Relaxed crystal structures

Bi2HgO6 (P-31m), relaxed in r2SCAN:
{"group": "P-31m", "cell": {"a": 5.583, "c": 4.845}, "sites": [["Hg", "1a", 0, 0, 0], ["Bi", "2d", "1/3", "2/3", 0.5], ["O", "6k", 0.3609, 0, 0.266]]}

K3Bi5O12 (Pm), relaxed in r2SCAN:
{"group": "Pm", "cell": {"a": 5.959, "b": 8.572, "c": 6.001, "beta": 90.71}, "sites": [["K", "1a", 0, 0, 0], ["K", "1a", 0.4967, 0, 0.4946], ["K", "1b", 0.5058, 0.5, 0.5211], ["Bi", "1b", 0.0527, 0.5, 0.0849], ["Bi", "2c", 0.5009, 0.2469, -0.0017], ["Bi", "2c", 0.9926, 0.2452, 0.5097], ["O", "1a", 0.5142, 0, 0.0192], ["O", "1a", 0.9704, 0, 0.4908], ["O", "1b", 0.0321, 0.5, 0.4552], ["O", "1b", 0.4229, 0.5, 1.0056], ["O", "2c", 0.2005, 0.2639, 0.2074], ["O", "2c", 0.2775, 0.2363, 0.7178], ["O", "2c", 0.7225, 0.2751, 0.2731], ["O", "2c", 0.7794, 0.274, 0.7844]]}

Na3Bi5O12 (Pm), relaxed in r2SCAN:
{"group": "Pm", "cell": {"a": 5.735, "b": 8.235, "c": 5.905, "beta": 90.32}, "sites": [["Bi", "1a", 0.99, 0, 0.07], ["Na", "1a", 0.5204, 0, 0.5457], ["Na", "1b", 0.0081, 0.5, 0.9721], ["Na", "1b", 0.5112, 0.5, 0.4646], ["Bi", "2c", 0.5042, 0.2548, 0.9993], ["Bi", "2c", 0.0143, 0.2558, 0.5117], ["O", "2c", 0.7173, 0.1824, 0.2788], ["O", "2c", 0.81, 0.1915, 0.8097], ["O", "2c", 0.3317, 0.3045, 0.6936], ["O", "2c", 0.1925, 0.2843, 0.1823], ["O", "1a", 0.104, 0, 0.4694], ["O", "1a", 0.3986, 0, 0.9579], ["O", "1b", 0.9064, 0.5, 0.5486], ["O", "1b", 0.6081, 0.5, 0.061]]}

RaBiO3 (Pm-3m), relaxed in r2SCAN:
{"group": "Pm-3m", "cell": {"a": 4.406}, "sites": [["Ra", "1b", 0.5, 0.5, 0.5], ["Bi", "1a", 0, 0, 0], ["O", "3d", 0.5, 0, 0]]}

RaBiO3 (Imma), relaxed in r2SCAN:
{"group": "Imma", "cell": {"a": 6.227, "b": 8.808, "c": 6.238}, "sites": [["Ra", "4e", 0, 0.25, 0.5004], ["Bi", "4a", 0, 0, 0], ["O", "4e", 0, 0.25, 0.0279], ["O", "8g", 0.25, -0.0142, 0.25]]}

K3Bi5O12 (I4mm), relaxed in r2SCAN:
{"group": "I4mm", "cell": {"a": 8.557, "c": 8.406}, "sites": [["Bi", "2a", 0, 0, 0.08], ["K", "2a", 0, 0, 0.5184], ["K", "4b", 0, 0.5, 0.02], ["Bi", "8c", 0.2552, 0.2552, 0.2625], ["O", "8c", 0.271, 0.271, 0.0096], ["O", "8d", 0.2229, 0, 0.2237], ["O", "8d", 0.2634, 0, 0.7828]]}

SrBiO3 (Pnma), relaxed in r2SCAN:
{"group": "Pbnm", "cell": {"a": 5.952, "b": 6.125, "c": 8.502}, "sites": [["Sr", "4c", 0.9864, 0.049, 0.25], ["Bi", "4b", 0.5, 0, 0], ["O", "4c", 0.1017, 0.4611, 0.25], ["O", "8d", 0.7037, 0.294, 0.0536]]}

BaBiO3 (Pm-3m), relaxed in HSE06:
{"group": "Pm-3m", "cell": {"a": 4.357}, "sites": [["Ba", "1b", 0.5, 0.5, 0.5], ["Bi", "1a", 0, 0, 0], ["O", "3d", 0.5, 0, 0]]}
